Relaxed structures from a DFT study of an O vacancy near the interface of amorphous HfO2 on amorphous InGaZnO4

They can include metastable forms and reference structures, such as a clean host or a free molecule. Learned potentials proposed many of the starting structures, and made any amorphous part.

A periodic cell (Ga20Hf40In20O159Zn20), relaxed in r2SCAN:
259
Lattice="11 0 0 0 11 0 0 0 26.3517" pbc="T T T"
O 7.894 1.047 0.058
O 6.08 8.402 0.111
In 1.742 9.318 0.23
O 4.41 5.72 0.442
O 5.207 0.093 0.466
Ga 0.894 4.34 0.739
O 3.459 8.274 0.671
In 9.557 2.173 0.898
O 10.402 5.614 0.945
Zn 5.241 2.035 0.972
O 0.225 7.982 1.125
O 7.667 9.778 1.533
Zn 7.038 7.561 1.626
O 7.239 5.471 1.707
In 4.855 9.575 1.814
O 0.758 10.312 1.84
In 1.896 1.062 1.902
In 9.725 9.585 1.896
Zn 7.28 0.606 2.032
O 0.764 2.866 2.023
O 1.888 5.388 1.968
O 3.677 2.169 2.178
In 3.672 6.623 2.221
O 6.63 2.447 2.329
Ga 9.03 5.537 2.326
O 8.839 7.497 2.366
Ga 0.673 6.762 2.462
O 9.268 0.895 2.664
O 9.249 3.685 2.747
Zn 6.201 4.245 2.84
O 5.402 7.775 2.792
O 3.224 10.454 2.831
Zn 2.964 3.797 2.869
O 1.992 7.842 3.123
O 4.535 4.899 3.438
O 5.891 10.886 3.388
Ga 1.611 9.626 3.561
Zn 4.272 0.959 3.674
O 10.512 5.953 3.689
Zn 8.096 2.442 3.806
In 0.123 3.848 3.894
O 10.377 9.372 3.986
O 1.266 0.623 4.074
O 7.731 6.019 4.544
O 2.054 4.032 4.567
In 9.185 7.647 4.56
In 10.249 0.476 4.652
In 5.843 7.229 4.766
Ga 6.883 10.417 4.838
O 3.713 6.858 4.909
O 6.791 3.289 5.029
O 7.346 8.694 4.991
O 8.211 0.724 5.239
O 3.781 1.738 5.367
O 10.429 2.597 5.374
O 2.064 9.44 5.43
In 3.699 4.843 5.521
Ga 7.305 4.827 5.884
In 2.128 0.589 6.03
Zn 5.467 2.172 6.054
Ga 3.028 8.023 6.105
O 5.998 0.106 6.317
O 5.674 5.631 6.288
O 9.954 7.566 6.518
O 0.12 10.934 6.615
O 4.793 8.474 6.691
Zn 0.426 8.854 6.802
Ga 7.784 1.004 7.099
Ga 10.909 2.952 7.163
O 0.104 4.803 7.399
O 8.325 4.923 7.418
O 1.872 7.489 7.409
O 3.304 4.572 7.533
Ga 4.916 10.139 7.462
Ga 9.778 6.095 7.58
O 6.482 2.253 7.699
Zn 5.536 6.942 7.734
O 3.168 10.712 7.692
O 9.235 2.165 7.821
O 8.479 10.556 8.026
Zn 1.746 5.653 8.057
In 10.349 0.371 8.567
O 7.167 7.267 8.701
O 0.543 9.495 8.83
In 7.792 3.468 8.924
Zn 1.741 2.301 8.995
O 5.768 10.425 9.034
Ga 4.142 4.523 9.248
Ga 2.333 9.996 9.214
O 4.481 6.453 9.264
O 10.222 6.659 9.343
In 7.551 9.184 9.261
Zn 5.42 1.427 9.397
O 3.778 2.66 9.439
O 6.035 4.461 9.992
O 3.594 8.929 9.997
O 2.354 5.419 10.075
Ga 10.867 8.299 10.085
O 1.953 0.499 10.155
O 7.092 1.968 10.281
O 9.979 0.929 10.506
Ga 3.124 7.149 10.53
O 8.96 3.966 10.612
In 6.284 6.587 10.558
O 9.249 9.019 10.611
Ga 9.58 5.688 10.79
O 1.248 2.787 10.879
O 1.369 7.902 11.085
O 6.453 8.787 11.09
Ga 4.883 9.849 11.09
O 4.923 0.683 11.224
In 8.164 0.637 11.396
In 3.244 1.853 11.44
Zn 0.579 0.58 11.594
Ga 1.651 4.427 11.588
O 8.132 6.431 11.627
Zn 6.695 3.342 11.696
O 10.96 5.221 11.905
O 4.501 6.748 11.884
O 3.446 3.923 12.071
In 9.82 3.196 12.435
In 8.552 8.438 12.564
O 0.224 9.923 12.577
O 4.22 9.433 12.781
O 7.862 2.16 12.905
Ga 4.404 5.212 12.874
Ga 1.021 8.307 12.971
O 6.136 4.525 13.136
O 7.992 10.482 13.059
O 2.555 1 13.23
O 10.735 1.545 13.224
O 1.981 6.675 13.443
O 10.355 7.464 13.366
Zn 5.491 8.249 13.476
O 1.155 3.899 13.566
Zn 7.728 5.772 13.704
O 7.185 7.608 13.85
O 9.36 4.578 13.977
Zn 10.253 10.703 13.981
Hf 0.197 5.699 14.12
Zn 3.233 10.342 14.118
Hf 1.418 2.117 14.448
Hf 7.4 0.958 14.646
O 4.215 5.493 14.706
O 1.829 8.847 14.727
O 5.639 2.247 15.077
Hf 2.964 7.123 15.258
O 4.692 8.189 15.317
Hf 5.639 4.228 15.394
O 8.954 10.869 15.407
O 0.658 0.306 15.513
O 8.423 2.344 15.731
O 7.321 5.181 15.665
O 6.07 10.818 15.734
O 2.872 2.605 15.826
O 1.627 5.637 15.825
O 0.086 2.789 15.922
O 10.178 6.002 15.906
O 3.323 10.733 16.025
Hf 9.168 4.257 16.192
Hf 4.509 1.247 16.523
Hf 10 1.153 16.578
Hf 1.301 9.728 16.708
Hf 5.826 9.017 16.763
O 7.509 8.039 16.926
O 2.388 7.843 17.129
O 10.793 8.251 17.125
O 5.363 4.273 17.332
Hf 0.584 6.399 17.438
Hf 1.754 3.346 17.463
O 10.872 4.329 17.648
O 10.478 10.597 17.827
O 5.079 7.393 17.91
O 5.844 1.461 18.032
O 8.295 4.61 17.964
Hf 6.74 6.098 18.148
Hf 9.034 8.748 18.137
O 9.328 1.98 18.306
O 3.46 2.269 18.252
O 2.257 10.258 18.338
O 2.103 5.133 18.546
O 5.095 9.912 18.508
O 1.019 1.971 18.645
O 7.959 10.399 18.564
Hf 3.54 8.488 19.006
Hf 5.207 3.204 19.144
O 8.116 7.173 19.195
Hf 9.824 3.783 19.308
O 10.587 6.113 19.32
Hf 9.663 0.422 19.642
Hf 6.305 0.242 19.739
Hf 2.551 0.834 19.674
O 5.838 5.28 19.698
O 1.663 7.763 19.686
O 9.978 8.909 19.977
O 6.836 2.489 20.153
O 4.55 1.262 20.363
Hf 1.39 5.757 20.371
O 0.507 0.162 20.608
O 8.638 4.778 20.557
O 2.989 9.915 20.61
O 0.429 4.024 20.722
O 4.263 7.586 20.653
O 9.681 2.204 20.773
O 4.159 3.821 20.787
O 8.106 0.168 20.924
Hf 9.265 6.696 20.91
Hf 0.795 9.113 21.04
O 2.266 1.987 21.376
O 5.984 9.913 21.436
Hf 4.68 5.709 21.587
Hf 7.53 3.518 21.727
O 0.171 7.014 21.753
Hf 0.38 2.23 21.871
O 7.9 7.826 21.85
O 2.555 5.92 21.986
Hf 4.185 9.212 22.246
Hf 4.12 2.324 22.315
O 6.525 5.192 22.28
Hf 7.902 9.777 22.392
O 2.086 8.675 22.603
O 10.079 9.544 22.567
O 4.034 0.211 22.832
O 6.154 2.403 22.865
O 8.977 5.666 22.881
O 5.1 7.376 23.085
O 4.161 4.28 23.216
O 8.69 2.91 23.276
O 0.613 0.811 23.451
O 0.398 3.392 23.522
Hf 7.258 6.719 23.548
Hf 1.54 6.95 23.456
O 8.522 0.102 24.014
O 7.263 8.75 24.114
O 3.25 2.102 24.279
Hf 9.698 4.417 24.351
Hf 10.404 10.412 24.37
O 3.971 9.258 24.51
O 6.131 0.295 24.56
Hf 7.285 2.009 24.595
O 0.107 6.014 24.623
O 2.971 6.337 24.704
Hf 4.132 0.235 24.858
O 5.906 5.827 24.88
O 0.623 8.62 24.886
Hf 1.211 2.065 25.001
Hf 4.029 4.352 25.185
O 8.491 6.334 25.29
Hf 4.599 7.417 25.321
O 8.259 3.597 25.647
O 5.577 3.03 25.688
Hf 7.292 10.017 25.778
O 10.801 0.815 25.92
O 10.763 3.359 25.94
Hf 10.167 7.273 25.884
O 9.313 9.242 25.899
O 2.284 3.679 26.021
O 2.393 0.383 26.113
Zn 6.967 4.936 26.233

A periodic cell (Ga20Hf40In20O159Zn20, charge +1, net moment 1 μB), relaxed in r2SCAN:
259
Lattice="11 0 0 0 11 0 0 0 26.3517" pbc="T T T"
O 7.853 1.096 0.071
O 6.031 8.466 0.152
In 1.696 9.39 0.238
O 5.163 0.134 0.478
O 4.371 5.767 0.451
Ga 0.879 4.404 0.706
O 3.407 8.335 0.684
In 9.517 2.236 0.863
O 10.395 5.696 0.897
Zn 5.217 2.068 0.96
O 0.178 8.049 1.145
O 7.656 9.839 1.562
O 7.197 5.568 1.662
Zn 6.965 7.637 1.676
In 4.794 9.636 1.845
In 1.886 1.113 1.923
In 9.702 9.611 1.915
O 0.731 10.372 1.889
O 0.742 2.898 1.971
O 1.827 5.427 2.005
Zn 7.258 0.671 2.066
O 3.663 2.227 2.196
Ga 9.005 5.616 2.23
In 3.621 6.666 2.203
O 6.597 2.526 2.31
O 8.776 7.543 2.399
Ga 0.641 6.842 2.49
O 9.234 3.776 2.576
O 9.211 1.016 2.729
Zn 6.109 4.32 2.684
O 5.307 7.824 2.848
Zn 2.964 3.862 2.882
O 3.195 10.536 2.903
O 1.979 7.895 3.162
O 5.871 10.949 3.402
O 4.524 4.953 3.466
Ga 1.589 9.687 3.608
Zn 4.275 1.061 3.712
Zn 8.145 2.576 3.741
O 10.454 6.005 3.676
In 0.093 3.91 3.762
O 10.33 9.392 4.015
O 1.226 0.701 4.146
O 1.975 3.968 4.563
O 7.604 6.004 4.598
In 9.082 7.661 4.573
In 10.212 0.497 4.671
In 5.703 7.125 4.797
Ga 6.828 10.363 4.837
O 3.59 6.707 5.036
O 7.213 8.622 4.999
O 6.877 3.137 5.103
O 10.035 2.796 5.169
O 8.236 0.507 5.364
O 3.8 1.895 5.416
O 2.02 9.467 5.478
In 3.585 4.673 5.643
Ga 7.207 4.745 5.863
In 2.138 0.676 6.107
Zn 5.541 2.072 6.108
Ga 2.937 7.988 6.121
O 5.916 0.03 6.312
O 5.569 5.429 6.393
O 9.852 7.663 6.548
O 0.125 0.083 6.683
O 4.739 8.336 6.728
Zn 0.367 8.938 6.82
Ga 10.027 3.485 6.852
Ga 7.829 0.838 7.157
O 8.476 4.733 7.274
O 0.032 4.902 7.42
O 1.79 7.523 7.451
Ga 4.883 10.018 7.46
O 3.069 4.369 7.696
Ga 9.702 6.239 7.654
O 3.164 10.642 7.74
O 6.586 2.113 7.751
Zn 5.493 6.821 7.789
O 9.286 2.138 7.861
Zn 1.708 5.732 8.164
O 8.592 10.557 8.219
Zn 2.218 2.753 8.532
In 10.477 0.476 8.679
O 7.231 7.119 8.654
O 0.49 9.489 8.831
In 7.785 3.336 9.029
O 5.847 10.262 8.967
In 7.601 9.059 9.244
Ga 2.319 9.871 9.232
O 4.079 2.511 9.303
O 4.518 6.23 9.344
Zn 5.582 1.204 9.387
O 10.19 6.723 9.41
Ga 4.346 4.356 9.561
O 3.658 8.801 9.92
O 6.222 4.375 10.093
O 2.11 5.672 10.112
Ga 10.848 8.356 10.16
O 1.904 0.244 10.324
O 7.169 1.806 10.391
O 1.497 2.844 10.387
O 9.107 3.907 10.501
O 10.03 1.008 10.629
In 6.358 6.529 10.602
Ga 3.126 7.139 10.617
O 9.217 9.07 10.703
Ga 9.646 5.627 10.815
O 6.467 8.685 11.055
Ga 4.894 9.723 11.086
O 4.918 0.546 11.156
In 3.2 1.695 11.199
O 1.381 8.092 11.153
Ga 1.692 4.364 11.398
In 8.243 0.413 11.463
O 3.683 4.001 11.524
O 8.201 6.366 11.646
Zn 0.568 0.347 11.684
Zn 6.658 3.098 11.812
O 10.992 5.026 11.903
O 4.544 6.72 11.907
In 9.795 3.052 12.349
In 8.68 8.396 12.709
O 10.985 9.803 12.707
Ga 4.407 5.122 12.798
O 4.233 9.323 12.77
O 7.963 2.033 12.951
Ga 1.014 8.277 13.036
O 2.715 0.975 13.143
O 6.112 4.395 13.114
O 10.948 1.569 13.191
O 7.98 10.392 13.2
O 1.584 3.883 13.346
O 10.421 7.28 13.327
O 2.008 6.655 13.441
Zn 5.532 8.154 13.467
Zn 7.76 5.66 13.609
O 7.223 7.504 13.833
O 9.446 4.474 13.919
Hf 0.302 5.541 14.056
Zn 3.335 10.313 14.107
Zn 10.423 10.798 14.167
Hf 1.647 2.151 14.357
O 4.191 5.42 14.61
O 1.851 8.837 14.719
Hf 7.562 0.917 14.758
O 5.803 2.224 15.129
Hf 2.982 7.074 15.242
O 4.717 8.109 15.301
Hf 5.61 4.191 15.393
O 0.839 0.337 15.542
O 7.321 5.115 15.537
O 9.139 10.94 15.555
O 8.643 2.369 15.768
O 3.1 2.652 15.755
O 0.34 2.886 15.77
O 1.701 5.516 15.833
O 10.26 5.984 15.81
O 6.19 10.803 15.79
O 3.484 10.677 16
Hf 9.137 4.32 16.134
Hf 4.601 1.229 16.52
Hf 10.264 1.301 16.694
Hf 1.287 9.684 16.714
Hf 5.791 9.018 16.756
O 7.484 8.061 16.93
O 2.356 7.802 17.096
O 10.771 8.237 17.106
Hf 1.828 3.411 17.335
O 5.392 4.339 17.34
Hf 0.569 6.373 17.394
O 10.844 4.282 17.607
O 8.273 4.693 17.919
O 5.043 7.41 17.927
O 10.498 10.596 17.852
O 5.863 1.496 18.054
Hf 9.025 8.788 18.122
O 3.457 2.325 18.242
Hf 6.709 6.139 18.196
O 1.02 1.86 18.278
O 9.327 1.992 18.349
O 2.292 10.236 18.298
O 2.079 5.158 18.52
O 5.096 9.933 18.513
O 7.951 10.418 18.605
Hf 3.531 8.502 19.01
Hf 5.191 3.24 19.148
O 8.091 7.231 19.206
Hf 9.78 3.833 19.292
O 10.57 6.124 19.278
Hf 2.525 0.851 19.61
Hf 9.611 0.435 19.658
O 5.812 5.324 19.733
O 1.655 7.793 19.681
Hf 6.28 0.26 19.753
O 9.966 8.912 19.977
O 6.817 2.543 20.161
O 4.524 1.288 20.342
Hf 1.364 5.779 20.341
O 8.605 4.836 20.539
O 0.497 0.212 20.551
O 0.425 4.018 20.644
O 2.961 9.961 20.594
O 4.241 7.627 20.671
O 9.656 2.242 20.784
O 4.136 3.854 20.784
Hf 9.246 6.759 20.898
O 8.063 0.214 20.955
Hf 0.787 9.149 21.017
O 2.237 2.018 21.301
O 5.953 9.943 21.449
Hf 4.65 5.741 21.6
Hf 7.509 3.571 21.73
O 0.153 7.043 21.728
Hf 0.36 2.258 21.855
O 7.884 7.875 21.865
O 2.521 5.941 21.97
Hf 4.154 9.252 22.248
Hf 4.087 2.352 22.295
O 6.494 5.234 22.298
Hf 7.862 9.824 22.416
O 2.057 8.714 22.592
O 10.045 9.603 22.562
O 4.003 0.253 22.827
O 6.121 2.443 22.858
O 8.948 5.701 22.864
O 5.068 7.424 23.094
O 4.129 4.317 23.21
O 8.659 2.948 23.276
O 0.592 0.855 23.444
Hf 1.525 6.981 23.432
O 0.377 3.44 23.491
Hf 7.231 6.767 23.542
O 8.485 0.149 24.028
O 7.214 8.794 24.136
O 3.207 2.138 24.26
Hf 9.681 4.461 24.326
Hf 10.374 10.464 24.366
O 3.934 9.308 24.512
O 6.095 0.337 24.572
Hf 7.249 2.051 24.589
O 0.084 6.07 24.592
O 2.951 6.391 24.701
Hf 4.098 0.283 24.857
O 5.87 5.883 24.886
O 0.597 8.684 24.89
Hf 1.185 2.118 24.99
Hf 4.016 4.405 25.176
O 8.474 6.392 25.273
Hf 4.57 7.479 25.324
O 8.24 3.641 25.638
O 5.544 3.068 25.675
Hf 7.26 10.067 25.801
O 10.767 0.871 25.915
O 10.748 3.424 25.912
Hf 10.153 7.335 25.858
O 9.28 9.291 25.903
O 2.27 3.737 26.008
O 2.364 0.441 26.131
Zn 6.977 5.003 26.192

A periodic cell (Ga20Hf40In20O159Zn20, charge +2), relaxed in r2SCAN:
259
Lattice="11 0 0 0 11 0 0 0 26.3517" pbc="T T T"
O 7.808 1.086 0.05
O 5.979 8.502 0.138
In 1.628 9.403 0.278
O 5.03 0.174 0.502
O 4.356 5.787 0.47
Ga 0.854 4.424 0.733
O 3.35 8.365 0.732
In 9.449 2.272 0.805
Zn 5.092 2.103 0.924
O 10.351 5.72 0.898
O 0.14 8.071 1.174
O 7.641 9.834 1.525
O 7.177 5.645 1.633
Zn 6.92 7.716 1.685
Zn 7.165 0.696 1.95
In 1.88 1.127 1.874
In 9.659 9.57 1.902
In 4.679 9.692 1.89
O 0.749 2.925 2.034
O 1.786 5.497 2.001
O 0.665 10.431 1.973
O 3.606 2.264 2.234
O 6.507 2.619 2.192
Ga 8.97 5.666 2.247
In 3.58 6.696 2.219
O 8.73 7.58 2.443
Zn 5.958 4.415 2.483
Ga 0.609 6.88 2.547
O 9.206 3.819 2.566
O 9.053 1.108 2.7
Zn 2.838 3.889 2.911
O 5.257 7.873 2.857
O 3.107 10.62 3.06
O 5.873 0.012 3.285
O 1.896 7.97 3.258
O 4.444 4.976 3.414
Zn 7.958 2.71 3.575
Zn 4.305 1.147 3.746
O 10.403 6.025 3.69
Ga 1.466 9.736 3.74
In 10.99 3.917 3.82
O 10.213 9.438 4.058
O 1.055 0.586 4.441
In 9.968 0.56 4.518
O 1.869 4.051 4.599
O 7.596 5.99 4.601
In 8.998 7.671 4.616
In 5.674 7.06 4.77
Ga 6.684 10.359 4.805
O 3.574 6.681 5.025
O 7.113 8.624 5.032
O 6.869 3.14 5.059
O 10.078 2.65 5.219
O 3.784 2.176 5.421
O 8.114 0.35 5.542
In 3.588 4.591 5.636
O 1.871 9.42 5.691
O 5.284 0.011 5.831
Ga 7.232 4.715 5.88
Zn 5.62 2.017 6.046
In 2.349 0.685 6.091
Ga 2.943 7.925 6.154
O 5.556 5.397 6.352
O 9.841 7.459 6.553
O 4.696 8.303 6.793
Zn 0.401 8.53 6.892
Ga 10.589 2.961 6.951
Ga 4.947 10.026 7.337
Ga 7.959 0.674 7.387
O 8.331 4.749 7.377
O 0.988 1.697 7.484
O 0.052 4.661 7.465
O 1.848 7.321 7.476
Ga 9.708 5.979 7.624
O 6.656 2.031 7.677
O 3.122 4.339 7.707
Zn 5.529 6.777 7.755
O 3.288 10.75 7.81
O 9.35 2.043 7.994
Zn 1.681 5.573 8.207
O 9.097 10.442 8.176
O 6.444 10.456 8.301
Zn 2.251 2.79 8.553
O 7.231 7.139 8.632
O 0.622 9.448 8.672
In 7.827 3.337 8.949
In 10.723 0.57 9.002
In 7.847 9.027 9.119
Zn 5.595 1.209 9.233
Ga 2.4 9.903 9.236
O 4.088 2.519 9.308
O 4.529 6.229 9.318
O 10.264 6.603 9.351
Ga 4.389 4.356 9.555
O 3.729 8.809 9.884
O 6.253 4.399 10.041
Ga 10.966 8.264 10.023
O 2.104 5.664 10.135
O 1.667 0.249 10.234
O 7.106 1.794 10.35
O 1.507 2.843 10.404
Ga 3.183 7.109 10.53
O 8.971 3.893 10.601
In 6.412 6.588 10.555
O 9.384 8.992 10.632
O 4.72 0.355 10.738
Ga 9.663 5.585 10.82
O 9.981 1.058 10.872
O 6.569 8.845 10.865
In 3.164 1.66 11.126
O 1.46 8.135 11.106
Ga 4.921 9.62 11.153
Ga 1.742 4.353 11.431
In 8.105 0.436 11.5
O 3.726 4.032 11.522
O 8.243 6.423 11.604
Zn 6.789 3.247 11.728
O 4.608 6.797 11.847
Zn 0.578 0.295 11.868
O 0.004 4.937 11.89
In 9.811 2.971 12.359
In 8.841 8.424 12.658
Ga 4.478 5.196 12.754
O 10.938 9.713 12.787
O 4.453 9.419 12.884
O 2.633 0.871 13.025
O 7.906 2.045 12.962
Ga 1.054 8.209 13.007
O 6.177 4.474 13.086
O 8.004 10.381 13.223
O 10.93 1.534 13.329
O 1.619 3.824 13.348
O 10.489 7.19 13.282
O 2.059 6.605 13.412
Zn 7.824 5.689 13.588
Zn 5.726 8.274 13.643
O 7.39 7.555 13.818
O 9.465 4.449 13.913
Hf 0.337 5.476 14.049
Zn 3.322 10.283 14.139
Zn 10.393 10.739 14.243
Hf 1.685 2.102 14.368
O 4.229 5.436 14.575
O 1.907 8.812 14.673
Hf 7.575 0.935 14.781
O 5.832 2.234 15.132
Hf 3.013 7.053 15.232
O 4.75 8.105 15.347
Hf 5.633 4.205 15.372
O 7.332 5.149 15.529
O 0.854 0.297 15.558
O 9.122 10.939 15.619
O 3.143 2.64 15.735
O 8.686 2.382 15.768
O 0.414 2.865 15.766
O 1.735 5.496 15.83
O 10.293 5.971 15.79
O 6.19 10.806 15.793
O 3.484 10.693 16.01
Hf 9.129 4.339 16.125
Hf 4.622 1.236 16.521
Hf 10.296 1.309 16.713
Hf 1.291 9.66 16.73
Hf 5.803 9.04 16.81
O 7.483 8.057 16.932
O 2.361 7.788 17.081
O 10.774 8.224 17.1
Hf 1.848 3.409 17.321
O 5.395 4.346 17.32
Hf 0.58 6.359 17.384
O 10.84 4.261 17.589
O 8.269 4.689 17.916
O 10.503 10.588 17.866
O 5.046 7.423 17.956
O 5.872 1.504 18.06
Hf 9.026 8.787 18.117
O 3.462 2.324 18.234
Hf 6.706 6.136 18.193
O 1.029 1.851 18.262
O 2.283 10.221 18.307
O 9.328 1.98 18.355
O 2.075 5.151 18.517
O 5.077 9.949 18.539
O 7.933 10.403 18.609
Hf 3.524 8.495 19.023
Hf 5.187 3.248 19.145
O 8.092 7.225 19.198
Hf 9.773 3.829 19.283
O 10.567 6.109 19.266
Hf 2.523 0.849 19.605
Hf 9.596 0.425 19.66
O 5.801 5.317 19.727
O 1.648 7.784 19.677
Hf 6.271 0.272 19.767
O 9.957 8.904 19.978
O 6.804 2.54 20.165
O 4.51 1.29 20.344
Hf 1.353 5.768 20.338
O 8.593 4.831 20.529
O 0.481 0.213 20.556
O 0.415 4.007 20.641
O 2.946 9.957 20.6
O 4.228 7.621 20.683
O 9.635 2.242 20.789
O 4.118 3.852 20.78
Hf 9.238 6.752 20.886
O 8.052 0.212 20.959
Hf 0.778 9.145 21.012
O 2.221 2.013 21.292
O 5.939 9.942 21.457
Hf 4.628 5.731 21.598
Hf 7.502 3.569 21.728
O 0.142 7.034 21.723
Hf 0.344 2.245 21.846
O 7.869 7.859 21.855
O 2.505 5.935 21.973
Hf 4.061 2.348 22.295
O 6.468 5.222 22.297
Hf 4.138 9.252 22.252
Hf 7.849 9.81 22.404
O 2.036 8.712 22.593
O 10.034 9.593 22.562
O 3.986 0.251 22.827
O 6.093 2.432 22.844
O 8.925 5.679 22.854
O 5.045 7.423 23.104
O 4.099 4.309 23.215
O 8.62 2.942 23.295
O 0.566 0.854 23.448
Hf 1.512 6.979 23.427
O 0.343 3.434 23.491
Hf 7.203 6.76 23.524
O 8.451 0.122 24.025
O 7.192 8.777 24.122
O 3.152 2.121 24.259
Hf 9.659 4.458 24.314
Hf 10.352 10.459 24.356
O 3.889 9.303 24.518
O 6.05 0.325 24.597
Hf 7.182 2.055 24.585
O 0.065 6.067 24.582
O 2.928 6.389 24.715
Hf 4.051 0.274 24.859
O 5.844 5.887 24.888
O 0.583 8.685 24.909
Hf 1.148 2.135 24.985
Hf 3.986 4.428 25.179
O 8.459 6.391 25.251
Hf 4.548 7.489 25.331
O 5.498 3.064 25.638
O 8.22 3.63 25.657
Hf 7.252 10.043 25.769
O 10.718 0.894 25.915
O 10.737 3.454 25.928
Hf 10.14 7.321 25.852
O 9.264 9.273 25.887
O 2.253 3.734 26.04
O 2.303 0.434 26.149
Zn 7.011 5.057 26.166
